Relaxed structures: P3121 GeO2(10-11) on Ia-3 In2O3(100)

3 cells of GeO2(10-11) on 1 of In2O3(100), with [1-10-1] along [001]; the film is strained by +1.4% and −2.9% in the plane and +0.4% along its normal. The learned potential PET-MAD placed the film on the substrate, for up to three pairs of terminations. DFT then relaxed up to 6 Å on each side of the interface, with the rest of the substrate held and the rest of the film rigid, and the same atoms of each slab alone.

The strained slab of P3121 GeO2(10-11) alone (54 Ge and 108 O atoms), relaxed in r2SCAN+rVV10:
162
Lattice="10.1503 0 0 0 10.1503 0 0 0 33.6" pbc="T T F"
O 4.016 5.921 6.993
O 9.977 1.181 7.158
O 7.39 0.592 7.54
O 7.67 3.181 7.662
O 1.162 6.146 7.702
O 4.564 9.857 7.824
O 9.449 8.385 7.897
Ge 2.877 5.968 8.167
Ge 0.077 9.926 8.199
Ge 8.707 1.829 8.251
O 1.727 9.311 8.258
O 5.002 2.808 8.367
Ge 6.22 9.893 8.424
O 8.541 5.959 8.479
Ge 10.046 6.887 8.551
Ge 6.455 3.699 8.746
Ge 3.147 0.002 8.783
O 2.551 1.665 8.791
O 5.946 5.368 8.92
O 6.499 8.214 8.983
Ge 7.094 6.633 9.115
Ge 3.508 3.027 9.188
O 9.568 3.129 9.327
O 2.656 4.486 9.267
O 9.236 0.52 9.489
O 3.023 7.084 9.606
O 6.146 0.556 9.989
O 0.127 6.957 10.332
O 6.851 3.258 10.432
O 3.505 9.869 10.47
Ge 9.826 3.056 11.011
O 7.495 6.576 11.031
O 4.053 3.013 11.093
Ge 3.137 6.548 11.239
O 0.745 9.734 11.196
O 1.358 2.634 11.469
Ge 6.484 9.967 11.516
O 4.78 5.947 11.592
Ge 9.291 6.254 11.564
Ge 5.8 2.732 11.695
Ge 2.379 9.47 11.725
O 8.091 9.344 11.777
O 8.952 1.852 11.943
O 9.377 4.556 11.857
O 2.164 5.257 11.917
O 5.498 8.584 11.899
Ge 9.506 0.196 12.057
Ge 2.622 3.604 12.126
Ge 6.069 6.968 12.125
O 2.636 7.846 12.298
O 5.931 1.178 12.477
O 2.778 0.388 13.035
O 6.161 3.771 13.035
O 9.544 7.155 13.035
O 3.211 3.369 13.754
O 6.594 6.753 13.754
O 9.978 10.136 13.754
O 0.561 3.143 14.548
O 3.944 6.527 14.548
O 7.327 9.91 14.548
Ge 6.368 3.276 14.704
Ge 9.751 6.66 14.704
Ge 2.984 10.043 14.704
O 7.992 2.693 15.016
O 1.225 6.076 15.016
O 4.608 9.46 15.016
Ge 2.205 2.904 15.101
Ge 5.588 6.287 15.101
Ge 8.972 9.67 15.101
O 5.381 1.914 15.163
O 8.764 5.297 15.163
O 1.998 8.68 15.163
Ge 5.964 0.295 15.494
Ge 9.348 3.679 15.494
Ge 2.581 7.062 15.494
O 2.465 1.26 15.656
O 5.849 4.644 15.656
O 9.232 8.027 15.656
O 9.393 0.539 16.454
O 2.626 3.923 16.454
O 6.01 7.306 16.454
O 6.443 0.137 17.172
O 9.826 3.521 17.172
O 3.059 6.904 17.172
O 7.176 3.295 17.966
O 0.409 6.678 17.966
O 3.793 10.061 17.966
Ge 9.6 0.044 18.123
Ge 2.833 3.428 18.123
Ge 6.216 6.811 18.123
O 4.457 2.844 18.434
O 7.84 6.228 18.434
O 1.073 9.611 18.434
Ge 8.82 3.055 18.519
Ge 2.053 6.438 18.519
Ge 5.437 9.822 18.519
O 1.846 2.065 18.581
O 5.23 5.448 18.581
O 8.613 8.832 18.581
Ge 2.429 0.447 18.913
Ge 5.813 3.83 18.913
Ge 9.196 7.213 18.913
O 9.081 1.412 19.074
O 2.314 4.795 19.074
O 5.697 8.179 19.074
O 5.858 0.691 19.872
O 9.242 4.074 19.872
O 2.475 7.457 19.872
O 2.908 0.289 20.591
O 6.291 3.672 20.591
O 9.675 7.055 20.591
O 0.258 0.063 21.385
O 3.641 3.446 21.385
O 7.025 6.829 21.385
Ge 6.124 0.194 21.511
Ge 9.508 3.577 21.511
Ge 2.741 6.96 21.511
O 0.991 3.076 21.743
O 4.374 6.459 21.743
O 7.758 9.843 21.743
Ge 5.272 3.334 21.949
Ge 8.655 6.717 21.949
Ge 1.888 10.101 21.949
O 8.521 2.267 22.067
O 1.754 5.65 22.067
O 5.137 9.034 22.067
Ge 9.084 0.617 22.408
Ge 2.317 4 22.408
Ge 5.701 7.384 22.408
O 5.608 1.609 22.582
O 8.991 4.992 22.582
O 2.224 8.376 22.582
O 2.314 1.073 23.177
O 5.697 4.456 23.177
O 9.081 7.839 23.177
O 9.688 0.432 24.009
O 2.921 3.816 24.009
O 6.304 7.199 24.009
O 7.097 0.273 24.493
Ge 5.638 1.134 24.542
O 0.33 3.656 24.493
Ge 9.021 4.517 24.542
O 3.713 7.04 24.493
Ge 2.255 7.901 24.542
O 4.268 0.139 24.791
O 7.651 3.522 24.791
O 0.884 6.906 24.791
Ge 2.614 0.743 24.892
Ge 5.998 4.126 24.892
Ge 9.381 7.51 24.892
O 5.223 2.615 25.319
O 8.607 5.999 25.319
O 1.84 9.382 25.319
Ge 8.645 0.332 25.494
Ge 1.878 3.715 25.494
Ge 5.261 7.098 25.494
O 2.131 2 25.927
O 5.514 5.383 25.927
O 8.898 8.767 25.927
O 8.768 1.494 26.653
O 2.001 4.878 26.653
O 5.384 8.261 26.653

The interface (54 Ge, 64 In and 204 O atoms), relaxed in r2SCAN+rVV10:
322
Lattice="10.1503 0 0 0 10.1503 0 0 0 56" pbc="T T F"
O 9.063 6.175 7.024
In 9.81 7.582 8.233
In 8.007 5.124 8.442
In 4.911 7.549 8.551
O 1.586 8.314 8.676
In 2.464 0.05 8.765
O 6.762 7.004 8.785
O 3.758 1.6 9.129
O 9.254 3.575 9.239
O 6.848 0.972 9.324
O 3.711 6.112 9.331
O 8.887 9.05 9.321
O 6.502 4.15 9.513
O 4.015 9.008 9.631
O 1.096 1.173 9.774
O 9.12 6.37 9.903
In 7.719 2.528 10.35
In 5.231 0.528 10.465
In 2.558 7.486 10.578
In 7.685 7.775 10.627
In 2.567 2.405 10.695
In 5.186 5.231 10.664
In 10.078 9.917 10.749
In 10.044 4.728 10.776
O 6.163 8.992 11.546
O 9.011 1.278 11.638
O 3.969 3.799 11.567
O 1.167 6.225 11.586
O 1.588 8.976 11.831
O 3.58 1.018 11.946
O 1.238 3.496 11.939
O 6.661 6.248 11.883
O 6.303 1.668 12.007
O 8.538 3.937 12.009
O 3.912 6.586 12.031
O 8.939 8.676 12.163
In 7.537 0.091 12.809
In 2.576 5.068 12.818
In 0.34 7.61 13.147
In 5.429 7.638 13.115
In 4.767 2.494 13.166
In 9.784 2.545 13.164
In 7.593 5.089 13.482
In 2.547 10.12 13.472
O 1.201 1.568 14.245
O 6.276 3.507 14.245
O 8.949 6.643 14.245
O 3.874 8.582 14.245
O 8.582 1.111 14.335
O 3.507 3.964 14.335
O 1.568 6.186 14.335
O 6.643 9.04 14.335
O 3.964 1.201 14.702
O 9.04 3.874 14.702
O 6.186 6.276 14.702
O 1.111 8.949 14.702
In 0 0.34 15.672
In 2.538 2.538 15.672
In 7.613 2.538 15.672
In 5.075 4.735 15.672
In 0 5.415 15.672
In 2.538 7.613 15.672
In 7.613 7.613 15.672
In 5.075 9.81 15.672
O 6.186 1.201 16.641
O 1.111 3.874 16.641
O 3.964 6.276 16.641
O 9.04 8.949 16.641
O 1.568 1.111 17.008
O 6.643 3.964 17.008
O 8.582 6.186 17.008
O 3.507 9.04 17.008
O 8.949 1.568 17.099
O 3.874 3.507 17.099
O 1.201 6.643 17.099
O 6.276 8.582 17.099
In 7.613 0 17.869
In 2.538 5.075 17.869
In 0.34 2.538 18.209
In 5.415 2.538 18.209
In 4.735 7.613 18.209
In 9.81 7.613 18.209
In 2.538 0 18.549
In 7.613 5.075 18.549
O 3.874 1.568 19.32
O 8.949 3.507 19.32
O 6.276 6.643 19.32
O 1.201 8.582 19.32
O 6.643 1.111 19.41
O 1.568 3.964 19.41
O 3.507 6.186 19.41
O 8.582 9.04 19.41
O 1.111 1.201 19.777
O 6.186 3.874 19.777
O 9.04 6.276 19.777
O 3.964 8.949 19.777
In 5.075 0.34 20.747
In 2.538 2.538 20.747
In 7.613 2.538 20.747
In 0 4.735 20.747
In 5.075 5.415 20.747
In 2.538 7.613 20.747
In 7.613 7.613 20.747
In 0 9.81 20.747
O 9.04 1.201 21.716
O 3.964 3.874 21.716
O 1.111 6.276 21.716
O 6.186 8.949 21.716
O 3.507 1.111 22.083
O 8.582 3.964 22.083
O 6.643 6.186 22.083
O 1.568 9.04 22.083
O 6.276 1.568 22.174
O 1.201 3.507 22.174
O 3.874 6.643 22.174
O 8.949 8.582 22.174
In 7.613 0.03 22.927
In 2.543 5.063 22.935
In 4.723 2.543 23.266
In 9.828 2.533 23.29
In 0.347 7.623 23.293
In 5.371 7.664 23.279
In 7.618 5.105 23.624
In 2.549 10.115 23.632
O 1.204 1.501 24.35
O 6.26 3.552 24.296
O 1.593 6.221 24.419
O 6.579 9.146 24.448
O 8.567 1.145 24.497
O 3.474 3.924 24.48
O 3.849 8.579 24.487
O 8.925 6.687 24.557
O 4.012 1.184 24.837
O 9.061 3.921 24.82
O 6.197 6.371 24.816
O 1.116 8.908 24.872
In 5.05 4.835 25.732
In 0.101 5.433 25.716
In 10.113 0.242 25.84
In 2.557 2.401 25.83
In 7.575 2.584 25.769
In 7.507 7.768 25.799
In 5.074 9.869 25.883
In 2.506 7.618 25.951
O 1.094 3.816 26.643
O 3.869 6.221 26.793
O 8.892 8.963 26.791
O 6.792 4.197 26.88
O 1.45 1.056 27.115
O 6.12 1.341 27.055
O 3.906 3.466 27.183
O 1.104 6.521 27.207
O 6.195 8.665 27.241
O 3.532 9.177 27.229
O 8.788 1.554 27.268
In 2.488 5.008 27.798
In 7.542 10.1 27.97
In 0.283 2.477 28.073
In 5.657 3.127 28.215
Ge 4.045 8.882 28.848
O 1.939 3.255 29.127
O 5.72 4.784 29.499
O 9.271 3.36 29.559
O 5.053 7.65 29.557
O 2.459 8.543 29.581
O 4.548 0.255 29.671
O 3.003 5.659 29.94
O 6.613 2.272 30.038
O 9.84 9.236 29.963
Ge 4.798 6.038 30.117
O 7.202 9.869 30.127
Ge 1.334 9.401 30.528
Ge 2.375 2.467 30.594
O 0.307 5.948 30.647
Ge 8.125 2.958 30.714
Ge 5.34 1.276 30.83
O 4.101 2.568 30.828
O 1.575 0.949 30.883
Ge 8.398 8.925 30.922
O 7.979 7.187 30.967
Ge 1.834 5.266 31.183
Ge 8.937 5.852 31.45
O 7.897 4.481 31.634
O 1.659 3.626 31.725
O 4.927 6.214 31.853
O 8.537 1.798 31.97
O 1.376 8.531 32.056
O 5.617 1.319 32.595
O 8.796 9.158 32.62
O 2.227 5.994 32.733
O 2.922 1.977 33.383
Ge 5.241 5.607 33.414
O 9.557 5.714 33.363
O 6.163 8.834 33.445
Ge 8.682 2.124 33.676
Ge 4.618 2.251 33.731
Ge 1.752 8.981 33.673
O 4.831 3.98 33.824
O 6.899 6.07 33.839
O 3.453 9.331 33.888
O 0.126 2.787 34.008
Ge 1.113 6.071 34.04
Ge 7.747 9.338 33.989
O 0.839 0.209 34.19
O 7.684 3.441 34.256
Ge 1.516 1.802 34.387
Ge 8.173 5.082 34.431
Ge 4.803 8.378 34.442
O 4.34 6.692 34.462
O 7.979 0.822 34.586
O 1.141 7.677 34.686
O 4.937 1.604 35.325
O 1.554 4.988 35.325
O 8.32 8.371 35.325
O 1.987 2.006 36.044
O 8.753 5.39 36.044
O 5.37 8.773 36.044
O 9.487 2.232 36.837
O 6.103 5.616 36.837
O 2.72 8.999 36.837
Ge 5.144 2.099 36.994
Ge 1.76 5.483 36.994
Ge 8.527 8.866 36.994
O 6.768 2.683 37.306
O 3.384 6.066 37.306
O 0.001 9.45 37.306
Ge 0.981 2.472 37.39
Ge 7.747 5.855 37.39
Ge 4.364 9.239 37.39
O 7.54 0.079 37.453
O 4.157 3.462 37.453
O 0.773 6.845 37.453
Ge 8.124 1.697 37.784
Ge 4.74 5.08 37.784
Ge 1.357 8.464 37.784
O 4.625 0.732 37.945
O 1.241 4.115 37.945
O 8.008 7.498 37.945
O 1.402 1.453 38.743
O 8.169 4.836 38.743
O 4.785 8.22 38.743
O 8.602 1.855 39.462
O 5.219 5.238 39.462
O 1.835 8.622 39.462
O 5.952 2.081 40.256
O 2.568 5.464 40.256
O 9.335 8.848 40.256
Ge 1.609 1.948 40.412
Ge 8.376 5.331 40.412
Ge 4.992 8.715 40.412
O 3.233 2.531 40.724
O 10 5.915 40.724
O 6.616 9.298 40.724
Ge 7.596 2.321 40.809
Ge 4.213 5.704 40.809
Ge 0.829 9.087 40.809
O 0.622 3.311 40.871
O 7.389 6.694 40.871
O 4.005 10.077 40.871
Ge 4.589 1.546 41.202
Ge 1.205 4.929 41.202
Ge 7.972 8.312 41.202
O 1.09 0.58 41.364
O 7.857 3.963 41.364
O 4.473 7.347 41.364
O 8.017 1.301 42.162
O 4.634 4.685 42.162
O 1.251 8.068 42.162
O 5.067 1.704 42.88
O 1.684 5.087 42.88
O 8.45 8.47 42.88
O 2.417 1.93 43.674
O 9.184 5.313 43.674
O 5.8 8.696 43.674
Ge 8.284 1.799 43.8
Ge 4.9 5.182 43.8
Ge 1.517 8.565 43.8
O 9.917 2.3 44.033
O 6.534 5.683 44.033
O 3.15 9.066 44.033
Ge 4.048 2.042 44.239
Ge 0.664 5.425 44.239
Ge 7.431 8.808 44.239
O 7.296 3.109 44.356
O 3.913 6.492 44.356
O 0.529 9.876 44.356
Ge 1.093 1.375 44.697
Ge 7.86 4.759 44.697
Ge 4.476 8.142 44.697
O 7.767 0.383 44.872
O 4.384 3.767 44.872
O 1 7.15 44.872
O 4.473 0.92 45.467
O 1.09 4.303 45.467
O 7.857 7.686 45.467
O 1.696 1.56 46.298
O 8.463 4.943 46.298
O 5.08 8.327 46.298
Ge 7.797 0.858 46.831
O 9.256 1.719 46.783
Ge 4.414 4.242 46.831
O 5.873 5.103 46.783
Ge 1.03 7.625 46.831
O 2.489 8.486 46.783
O 6.427 1.853 47.08
O 3.044 5.237 47.08
O 9.81 8.62 47.08
Ge 4.774 1.249 47.181
Ge 1.39 4.633 47.181
Ge 8.157 8.016 47.181
O 3.999 2.76 47.608
O 0.616 6.144 47.608
O 7.383 9.527 47.608
Ge 0.653 1.661 47.783
Ge 7.42 5.044 47.783
Ge 4.037 8.427 47.783
O 0.906 3.375 48.217
O 7.673 6.759 48.217
O 4.29 10.142 48.217
O 0.777 0.498 48.943
O 7.544 3.881 48.943
O 4.16 7.264 48.943
